Relaxed structures: Fm-3m Ac(110) on R-3m PtCoO2(01-12)

3 cells of Ac(110) on 4 of PtCoO2(01-12), with [001] along [2-1-10]; the film is strained by +2.6% and −0.5% in the plane and +0.0% along its normal. The learned potential PET-MAD placed the film on the substrate, for up to three pairs of terminations. DFT then relaxed up to 6 Å on each side of the interface, with the rest of the substrate held and the rest of the film rigid, and the same atoms of each slab alone.

The interface (Ac18Co20O40Pt20), relaxed in r2SCAN+rVV10:
98
Lattice="5.6307 0 0 0 12.3164 0 0 0 34.56" pbc="T T F"
O 1.41 2.413 6.681
O 4.225 2.413 6.681
O 1.41 8.571 6.681
O 4.225 8.571 6.681
Pt 1.409 0.534 7.236
Pt 4.224 0.534 7.236
Co 0.003 3.49 7.192
Co 2.818 3.49 7.192
Pt 1.409 6.692 7.236
Pt 4.224 6.692 7.236
Co 0.003 9.648 7.192
Co 2.818 9.648 7.192
O 1.41 4.723 7.648
O 4.226 4.723 7.648
O 1.41 10.881 7.648
O 4.226 10.881 7.648
O 0.001 3.092 8.997
O 2.816 3.092 8.997
O 0.001 9.25 8.997
O 2.816 9.25 8.997
Pt 2.814 1.155 9.54
Pt 5.63 1.155 9.54
Co 1.408 4.237 9.496
Co 4.223 4.237 9.496
Pt 2.814 7.313 9.54
Pt 5.63 7.313 9.54
Co 1.408 10.396 9.496
Co 4.223 10.396 9.496
O 0 5.376 10.034
O 2.816 5.376 10.034
O 0 11.535 10.034
O 2.816 11.535 10.034
O 1.409 3.728 11.324
O 4.224 3.728 11.324
O 1.409 9.886 11.324
O 4.224 9.886 11.324
Pt 1.408 1.792 11.846
Pt 4.223 1.792 11.846
Co 0 4.871 11.846
Co 2.815 4.871 11.846
Pt 1.408 7.95 11.846
Pt 4.223 7.95 11.846
Co 0 11.029 11.846
Co 2.815 11.029 11.846
O 1.411 6.022 12.365
O 4.22 6.022 12.366
O 1.41 12.182 12.376
O 4.22 12.182 12.376
O 0.001 4.38 13.667
O 2.816 4.367 13.676
O -0.001 10.54 13.672
O 2.815 10.53 13.675
Pt 0 8.599 14.14
Pt 0 2.436 14.156
Pt 2.815 2.427 14.186
Co 1.416 5.537 14.197
Co 4.218 5.537 14.197
Pt 2.816 8.585 14.153
Co 1.408 11.686 14.217
Co 4.222 11.686 14.218
O 0.001 6.696 14.623
O 2.815 0.512 14.745
O 5.63 0.523 14.676
O 2.817 6.686 14.718
O 1.412 5.048 16.037
O 4.228 5.047 16.04
O 1.409 11.158 16.064
O 4.218 11.157 16.066
Co 5.63 0.004 16.614
Pt 1.419 3.095 16.551
Pt 4.21 3.091 16.553
Co 0.009 6.223 16.565
Pt 1.448 9.173 16.574
Pt 4.182 9.172 16.58
Co 2.82 6.118 16.708
Co 2.814 12.309 16.668
O 1.425 1.161 17.143
O 4.203 1.158 17.148
O 1.419 7.264 17.325
O 4.22 7.262 17.336
Ac 5.569 5.107 18.673
Ac 5.627 10.403 18.699
Ac 0.004 1.573 18.983
Ac 2.801 7.782 19.317
Ac 2.809 3.551 20.909
Ac 2.812 11.794 21.046
Ac 5.625 9.509 22.679
Ac 5.628 5.469 22.765
Ac 5.624 1.405 22.928
Ac 2.81 3.403 24.799
Ac 2.81 7.508 24.799
Ac 2.81 11.614 24.799
Ac 5.626 1.351 26.738
Ac 5.626 5.456 26.738
Ac 5.626 9.562 26.738
Ac 2.815 3.412 28.566
Ac 2.815 7.517 28.566
Ac 2.815 11.623 28.566

The strained slab of Fm-3m Ac(110) alone (Ac18), relaxed in r2SCAN+rVV10:
18
Lattice="5.6307 0 0 0 12.3164 0 0 0 23.04" pbc="T T F"
Ac 0.04 1.07 6.612
Ac 0.04 5.176 6.612
Ac 0.04 9.281 6.612
Ac 2.854 3.119 8.583
Ac 2.854 7.224 8.583
Ac 2.854 11.33 8.583
Ac 0.038 1.062 10.475
Ac 0.038 5.168 10.475
Ac 0.038 9.273 10.475
Ac 2.853 3.113 12.495
Ac 2.853 7.218 12.495
Ac 2.853 11.324 12.495
Ac 0.038 1.061 14.435
Ac 0.038 5.166 14.435
Ac 0.038 9.272 14.435
Ac 2.858 3.122 16.262
Ac 2.858 7.227 16.262
Ac 2.858 11.333 16.262
